Relaxed crystal structures

Cr2RuSb6 (I4/mmm), relaxed in r2SCAN+rVV10:
{"group": "I4/mmm", "cell": {"a": 3.183, "c": 41.088}, "sites": [["Cr", "4e", 0, 0, 0.3375], ["Ru", "2a", 0, 0, 0], ["Sb", "4e", 0, 0, 0.1169], ["Sb", "4e", 0, 0, 0.2082], ["Sb", "4e", 0, 0, 0.4597]]}

Cr2RuSb6 (Pnnm), relaxed in r2SCAN+rVV10:
{"group": "Pnnm", "cell": {"a": 6.022, "b": 20.518, "c": 3.26}, "sites": [["Ru", "2a", 0, 0, 0], ["Cr", "4g", 0.0022, 0.334, 0], ["Sb", "4g", 0.1775, 0.1184, 0], ["Sb", "4g", 0.1864, 0.4556, 0], ["Sb", "4g", 0.1747, 0.7884, 0]]}

Cr2RuSb6 (Pnnm), relaxed in r2SCAN+rVV10:
{"group": "Pnnm", "cell": {"a": 6.004, "b": 6.809, "c": 9.78}, "sites": [["Ru", "2a", 0, 0, 0], ["Cr", "4e", 0, 0, 0.3288], ["Sb", "4g", 0.1778, 0.3582, 0], ["Sb", "8h", 0.1827, 0.3647, 0.3356]]}

Cr2RuSb6 (I4/mcm), relaxed in r2SCAN+rVV10:
{"group": "I4/mcm", "cell": {"a": 6.55, "c": 17.85}, "sites": [["Ru", "4a", 0, 0, 0.25], ["Cr", "8f", 0, 0, 0.083], ["Sb", "8h", 0.1552, 0.6552, 0], ["Sb", "16l", 0.1606, 0.6606, 0.3283]]}

Cr2RuSb6 (Pbca), relaxed in r2SCAN+rVV10:
{"group": "Pbca", "cell": {"a": 17.655, "b": 6.85, "c": 6.858}, "sites": [["Ru", "4a", 0, 0, 0], ["Cr", "8c", 0.3463, 0.0106, 0.2641], ["Sb", "8c", 0.1378, 0.3579, 0.6159], ["Sb", "8c", 0.4857, 0.3501, 0.3502], ["Sb", "8c", 0.802, 0.3737, 0.1035]]}

Cr2RuSb6 (Pmn21), relaxed in r2SCAN+rVV10:
{"group": "Pmn2_1", "cell": {"a": 3.258, "b": 82.201, "c": 6.014}, "sites": [["Ru", "2a", 0, 0.8583, 0.0027], ["Ru", "2a", 0, 0.9392, 0.0005], ["Ru", "2a", 0, 0.0203, 0.0005], ["Ru", "2a", 0, 0.1013, 0], ["Cr", "2a", 0, 0.1833, -0.0038], ["Cr", "2a", 0, 0.2677, -0.0025], ["Cr", "2a", 0, 0.3522, -0.0025], ["Cr", "2a", 0, 0.4367, -0.0026], ["Cr", "2a", 0, 0.5211, -0.0029], ["Cr", "2a", 0, 0.6055, -0.0024], ["Cr", "2a", 0, 0.69, -0.0025], ["Cr", "2a", 0, 0.7745, -0.0023], ["Sb", "2a", 0, 0.8874, 0.184], ["Sb", "2a", 0, 0.9684, 0.1845], ["Sb", "2a", 0, 0.0494, 0.1849], ["Sb", "2a", 0, 0.1304, 0.1854], ["Sb", "2a", 0, 0.8287, 0.821], ["Sb", "2a", 0, 0.9101, 0.8154], ["Sb", "2a", 0, 0.9911, 0.8163], ["Sb", "2a", 0, 0.0721, 0.8166], ["Sb", "2a", 0, 0.2139, 0.174], ["Sb", "2a", 0, 0.2984, 0.1736], ["Sb", "2a", 0, 0.3829, 0.1738], ["Sb", "2a", 0, 0.4674, 0.1733], ["Sb", "2a", 0, 0.5518, 0.174], ["Sb", "2a", 0, 0.6362, 0.1737], ["Sb", "2a", 0, 0.7207, 0.1736], ["Sb", "2a", 0, 0.8053, 0.1715], ["Sb", "2a", 0, 0.1529, 0.8152], ["Sb", "2a", 0, 0.237, 0.8216], ["Sb", "2a", 0, 0.3215, 0.8215], ["Sb", "2a", 0, 0.406, 0.8215], ["Sb", "2a", 0, 0.4904, 0.8208], ["Sb", "2a", 0, 0.5748, 0.8207], ["Sb", "2a", 0, 0.6593, 0.8213], ["Sb", "2a", 0, 0.7438, 0.8214]]}

Cr2RuSb6 (P21/c), relaxed in r2SCAN+rVV10:
{"group": "P2_1/c", "cell": {"a": 9.789, "b": 5.994, "c": 7.534, "beta": 115.08}, "sites": [["Ru", "2a", 0, 0, 0], ["Cr", "4e", 0.327, 0.0013, -0.0024], ["Sb", "4e", 0.1163, 0.1811, 0.3529], ["Sb", "4e", 0.4573, 0.1819, 0.365], ["Sb", "4e", 0.7925, 0.1791, 0.3695]]}

Cr2RuSb6 (P21/c), relaxed in r2SCAN+rVV10:
{"group": "P2_1/c", "cell": {"a": 39.251, "b": 6.004, "c": 7.537, "beta": 115.11}, "sites": [["Ru", "4e", 0.0402, -0.0003, -0.0058], ["Ru", "4e", 0.1202, -0.0011, -0.0173], ["Cr", "4e", 0.2021, 0.0002, -0.0199], ["Cr", "4e", 0.2878, -0.0008, -0.015], ["Cr", "4e", 0.3726, 0, -0.0091], ["Cr", "4e", 0.4575, 0.0001, -0.0031], ["Sb", "4e", 0.069, 0.1832, 0.3478], ["Sb", "4e", 0.0115, 0.8174, 0.6397], ["Sb", "4e", 0.1498, 0.1827, 0.3349], ["Sb", "4e", 0.092, 0.8188, 0.6274], ["Sb", "4e", 0.2345, 0.181, 0.3466], ["Sb", "4e", 0.1724, 0.8214, 0.6121], ["Sb", "4e", 0.3193, 0.1785, 0.3513], ["Sb", "4e", 0.256, 0.8204, 0.6178], ["Sb", "4e", 0.4042, 0.1785, 0.3572], ["Sb", "4e", 0.3412, 0.8218, 0.6246], ["Sb", "4e", 0.4891, 0.1783, 0.3633], ["Sb", "4e", 0.426, 0.8216, 0.6305]]}

Cr2RuSb6 (P21/c), relaxed in r2SCAN+rVV10:
{"group": "P2_1/c", "cell": {"a": 9.804, "b": 6.813, "c": 6.819, "beta": 118.58}, "sites": [["Ru", "2a", 0, 0, 0], ["Cr", "4e", 0.3267, 0.0016, 0.0007], ["Sb", "4e", 0.0563, 0.3566, 0.1781], ["Sb", "4e", 0.3952, 0.3656, 0.1854], ["Sb", "4e", 0.7301, 0.3656, 0.1806]]}

RuSb2 (I4/mcm), no spin, relaxed in r2SCAN+rVV10:
{"group": "I4/mcm", "cell": {"a": 6.343, "c": 5.941}, "sites": [["Ru", "4a", 0, 0, 0.25], ["Sb", "8h", 0.1639, 0.6639, 0]]}

Cr2RuSb6 (P21/c), relaxed in r2SCAN+rVV10:
{"group": "P2_1/c", "cell": {"a": 17.441, "b": 6.811, "c": 6.822, "beta": 98.47}, "sites": [["Cr", "4e", 0.0845, -0.0001, 0.4158], ["Cr", "4e", 0.2555, 0.001, 0.2445], ["Ru", "4e", 0.4196, 0.0009, 0.0805], ["Sb", "4e", 0.0535, 0.1347, 0.7672], ["Sb", "4e", 0.1163, 0.6349, 0.5665], ["Sb", "4e", 0.2222, 0.1346, 0.5956], ["Sb", "4e", 0.2843, 0.6342, 0.3987], ["Sb", "4e", 0.3899, 0.1421, 0.4324], ["Sb", "4e", 0.4475, 0.6434, 0.2348]]}
